Relaxed structures: P4/nmm LaOCl(001) on I4mm Pb2ZrTiO6(110) [perovskite (100)]

2 cells of LaOCl(001) on 1 of Pb2ZrTiO6(110), with [1-10] along [1-11]; the film is strained by +1.1% and −2.0% in the plane and +0.7% along its normal. The learned potential PET-MAD placed the film on the substrate, for up to three pairs of terminations. DFT then relaxed up to 6 Å on each side of the interface, with the rest of the substrate held and the rest of the film rigid, and the same atoms of each slab alone.

The interface (12 Cl, 12 La, 42 O, 10 Pb, 5 Ti and 5 Zr atoms), relaxed in r2SCAN+rVV10:
86
Lattice="5.7721 0 0 -0.1768 5.7694 0 0 0 53.76" pbc="T T F"
O 4.802 1.561 7.026
Pb 1.295 1.424 7.055
Pb 4.099 3.858 7.125
O 1.714 3.699 7.156
O -0.028 5.157 8.917
O 2.815 5.531 8.944
Zr 4.496 1.129 9.02
Ti 1.473 4.09 8.977
O 0.628 2.261 9.121
O 3.434 2.858 9.076
O 1.745 3.916 10.988
O 4.719 1.111 11.109
Pb 1.432 1.33 11.134
Pb 4.185 4.093 11.081
Ti 4.495 1.239 13.067
O 0.276 2.449 13.067
O 3.178 2.515 13.067
Zr 1.508 4.136 13.067
O 3.156 5.418 13.067
O 0.105 5.496 13.067
O 4.691 1.049 15.017
Pb 1.448 1.395 15.076
O 1.716 3.934 15.135
Pb 4.246 4.279 15.076
Zr 4.482 1.251 17.085
O 0.358 2.534 17.085
O 3.08 2.611 17.085
Ti 1.52 4.124 17.085
O 3.074 5.334 17.085
O 0.204 5.4 17.085
O 1.716 3.934 19.036
Pb 1.448 1.395 19.094
Pb 4.246 4.279 19.094
O 4.691 1.049 19.153
Ti 4.487 1.256 21.079
O 0.278 2.439 21.089
O 3.196 2.528 21.074
Zr 1.514 4.128 21.079
O 3.146 5.433 21.087
O 0.091 5.464 21.153
O 4.634 1.085 23.072
O 1.714 3.947 23.162
Pb 4.328 4.308 23.185
Pb 1.462 1.339 23.275
Ti 1.532 4.131 24.973
O 0.216 5.421 25.035
Zr 4.461 1.274 25.052
O 0.296 2.604 25.088
O 3.025 5.374 25.105
O 3.04 2.605 25.172
Cl 1.601 4.059 27.715
Cl 4.617 1.141 27.76
La 1.711 1.162 28.988
La 4.507 4.045 28.989
O 0.222 2.601 30.216
O 3.11 2.602 30.22
O 0.133 5.49 30.227
O 3.022 5.489 30.215
La 4.597 1.16 31.445
La 1.622 4.046 31.437
Cl 1.711 1.161 32.779
Cl 4.509 4.045 32.779
Cl 4.598 1.163 34.593
Cl 1.624 4.048 34.593
La 1.709 1.164 35.932
La 4.507 4.048 35.932
O 0.221 2.606 37.148
O 3.019 5.49 37.148
O 3.107 2.606 37.163
O 0.133 5.49 37.163
La 4.596 1.165 38.379
La 1.621 4.05 38.379
Cl 1.711 1.161 39.719
Cl 4.509 4.045 39.719
Cl 4.598 1.163 41.532
Cl 1.624 4.048 41.532
La 1.713 1.165 42.888
La 4.51 4.05 42.888
O 0.227 2.605 44.102
O 3.112 2.607 44.112
O 0.138 5.492 44.112
O 3.025 5.49 44.102
La 4.599 1.167 45.329
La 1.625 4.051 45.329
Cl 1.713 1.16 46.749
Cl 4.511 4.044 46.749

The strained slab of P4/nmm LaOCl(001) alone (12 Cl, 12 La and 12 O atoms), relaxed in r2SCAN+rVV10:
36
Lattice="5.7721 0 0 -0.1768 5.7694 0 0 0 33.6" pbc="T T F"
Cl 4.606 1.161 7.232
Cl 1.632 4.046 7.232
La 1.719 1.163 8.638
La 4.517 4.048 8.638
O 0.232 2.604 9.855
O 3.118 2.605 9.866
O 0.144 5.489 9.866
O 3.03 5.489 9.855
La 4.606 1.163 11.083
La 1.631 4.048 11.083
Cl 1.72 1.161 12.425
Cl 4.517 4.046 12.425
Cl 4.606 1.164 14.239
Cl 1.632 4.048 14.239
La 1.717 1.164 15.579
La 4.515 4.049 15.579
O 0.23 2.606 16.794
O 3.115 2.606 16.809
O 0.141 5.491 16.809
O 3.027 5.491 16.794
La 4.604 1.165 18.025
La 1.63 4.05 18.025
Cl 1.72 1.161 19.365
Cl 4.517 4.046 19.365
Cl 4.606 1.164 21.179
Cl 1.632 4.048 21.179
La 1.721 1.166 22.534
La 4.518 4.05 22.534
O 0.235 2.606 23.748
O 3.033 5.49 23.748
O 3.121 2.607 23.758
O 0.146 5.492 23.758
La 4.608 1.167 24.975
La 1.633 4.052 24.975
Cl 1.721 1.16 26.396
Cl 4.519 4.045 26.396

The interface (12 Cl, 12 La, 42 O, 10 Pb, 5 Ti and 5 Zr atoms), relaxed in r2SCAN+rVV10:
86
Lattice="5.7721 0 0 -0.1768 5.7694 0 0 0 53.76" pbc="T T F"
O 0.216 2.483 6.728
O 3.113 5.479 6.736
O 3.178 2.519 6.815
Zr 1.514 4.131 6.812
O 0.097 5.491 6.793
Ti 4.5 1.241 6.912
Pb 1.519 1.359 8.605
Pb 4.305 4.229 8.58
O 4.66 1.079 8.707
O 1.671 3.965 8.759
O 3.076 2.59 10.74
Zr 4.483 1.246 10.788
O 0.354 2.541 10.777
Ti 1.515 4.126 10.78
O 3.079 5.32 10.773
O 0.221 5.396 10.763
O 1.716 3.934 12.705
O 4.691 1.049 12.822
Pb 1.448 1.395 12.764
Pb 4.246 4.279 12.764
Ti 4.495 1.239 14.773
O 0.276 2.449 14.773
O 3.178 2.515 14.773
Zr 1.508 4.136 14.773
O 3.156 5.418 14.773
O 0.105 5.496 14.773
O 4.691 1.049 16.723
Pb 1.448 1.395 16.782
O 1.716 3.934 16.841
Pb 4.246 4.279 16.782
Zr 4.482 1.251 18.791
O 0.358 2.534 18.791
O 3.08 2.611 18.791
Ti 1.52 4.124 18.791
O 3.074 5.334 18.791
O 0.204 5.4 18.791
Pb 1.505 1.412 20.714
O 1.679 3.909 20.742
Pb 4.38 4.34 20.776
O 4.695 1.021 20.859
O 0.485 2.254 22.698
Zr 1.62 4.13 22.833
O -0.081 5.21 22.763
Ti 4.536 1.283 22.861
O 3.37 2.715 22.913
O 2.994 5.628 22.869
O 4.916 1.047 24.703
Pb 1.431 1.511 24.725
Pb 4.639 4.416 24.673
O 1.216 3.786 24.842
Cl 1.471 1.306 27.984
Cl 4.288 4.194 27.987
La 4.376 1.306 29.331
La 1.4 4.19 29.324
O 2.887 2.748 30.544
O -0.086 5.633 30.547
O 0.003 2.749 30.557
O 2.798 5.633 30.554
La 1.49 1.306 31.771
La 4.287 4.191 31.769
Cl 4.377 1.306 33.106
Cl 1.403 4.191 33.106
Cl 1.492 1.309 34.92
Cl 4.29 4.193 34.92
La 4.375 1.309 36.26
La 1.401 4.194 36.26
O 0.001 2.751 37.49
O 2.888 2.751 37.476
O -0.087 5.635 37.476
O 2.799 5.636 37.49
La 1.49 1.31 38.706
La 4.288 4.195 38.706
Cl 4.377 1.306 40.046
Cl 1.403 4.191 40.046
Cl 1.492 1.309 41.86
Cl 4.29 4.193 41.86
La 4.379 1.31 43.215
La 1.404 4.195 43.215
O 0.006 2.752 44.439
O 2.893 2.75 44.429
O -0.081 5.635 44.429
O 2.804 5.637 44.439
La 1.494 1.312 45.656
La 4.291 4.196 45.656
Cl 4.379 1.305 47.077
Cl 1.405 4.189 47.077
